Relaxed crystal structures

AgPd2F5 (C2/m), relaxed in r2SCAN:
{"group": "C2/m", "cell": {"a": 11.661, "b": 7.066, "c": 6.093, "beta": 114.2}, "sites": [["Ag", "4i", 0.4157, 0, 0.6427], ["Pd", "2a", 0, 0, 0], ["Pd", "2c", 0, 0, 0.5], ["Pd", "4e", 0.25, 0.25, 0], ["F", "4i", 0.3636, 0, 0.0794], ["F", "8j", 0.1232, 0.197, 0.174], ["F", "8j", 0.1259, 0.2049, 0.6239]]}

Ag3Zr2F14 (P-1), relaxed in r2SCAN:
{"group": "P-1", "cell": {"a": 5.647, "b": 5.703, "c": 9.253, "alpha": 87.9, "beta": 88.64, "gamma": 71.9}, "sites": [["Ag", "1a", 0, 0, 0], ["Ag", "2i", 0.1832, 0.1923, 0.6073], ["Zr", "2i", 0.4051, 0.4061, 0.214], ["F", "1b", 0, 0, 0.5], ["F", "1e", 0.5, 0.5, 0], ["F", "2i", 0.1556, 0.2868, 0.126], ["F", "2i", 0.1576, 0.5098, 0.3904], ["F", "2i", 0.1699, 0.7652, 0.1729], ["F", "2i", 0.3086, 0.8982, 0.8573], ["F", "2i", 0.3588, 0.419, 0.7113], ["F", "2i", 0.4957, 0.8614, 0.618]]}

Ag2PdF5 (C2/c), relaxed in r2SCAN:
{"group": "C2/c", "cell": {"a": 10.949, "b": 5.512, "c": 8.238, "beta": 112.89}, "sites": [["Ag", "8f", 0.1464, 0.4764, 0.3236], ["Pd", "4a", 0, 0, 0], ["F", "4e", 0, 0.1033, 0.25], ["F", "8f", 0.1353, 0.2506, 0.0411], ["F", "8f", 0.143, 0.242, 0.5991]]}

Pd2F5 (P-1), relaxed in r2SCAN:
{"group": "P-1", "cell": {"a": 4.903, "b": 5.982, "c": 6.892, "alpha": 78.31, "beta": 70.18, "gamma": 86.99}, "sites": [["Pd", "2i", 0.0945, 0.2109, 0.2833], ["Pd", "2i", 0.392, 0.2889, 0.7107], ["F", "2i", 0.0265, 0.448, 0.8025], ["F", "2i", 0.1941, 0.9661, 0.7885], ["F", "2i", 0.224, 0.8632, 0.3954], ["F", "2i", 0.3796, 0.3597, 0.4152], ["F", "2i", 0.4256, 0.2497, 0.9889]]}

Ag2PdF4 (I4/mmm), relaxed in r2SCAN:
{"group": "I4/mmm", "cell": {"a": 5.867, "c": 6.097}, "sites": [["Ag", "4d", 0, 0.5, 0.25], ["Pd", "2a", 0, 0, 0], ["F", "8h", 0.2377, 0.2377, 0]]}

Ag3PdF6 (P21/c), relaxed in r2SCAN:
{"group": "P2_1/c", "cell": {"a": 5.717, "b": 6.164, "c": 9.746, "beta": 122.86}, "sites": [["Ag", "2a", 0, 0, 0], ["Ag", "4e", 0.214, 0.0645, 0.7463], ["Pd", "2d", 0.5, 0, 0.5], ["F", "4e", 0.1779, 0.1734, 0.4615], ["F", "4e", 0.227, 0.7155, 0.412], ["F", "4e", 0.4027, 0.0669, 0.275]]}

Ag6PdF12 (R-3), relaxed in r2SCAN:
{"group": "R-3", "cell": {"a": 10.103, "c": 9.454}, "sites": [["Ag", "18f", 0.044, 0.2507, 0.6516], ["Pd", "3a", 0, 0, 0], ["F", "18f", 0.0194, 0.233, 0.4007], ["F", "18f", 0.0534, 0.1802, 0.8841]]}
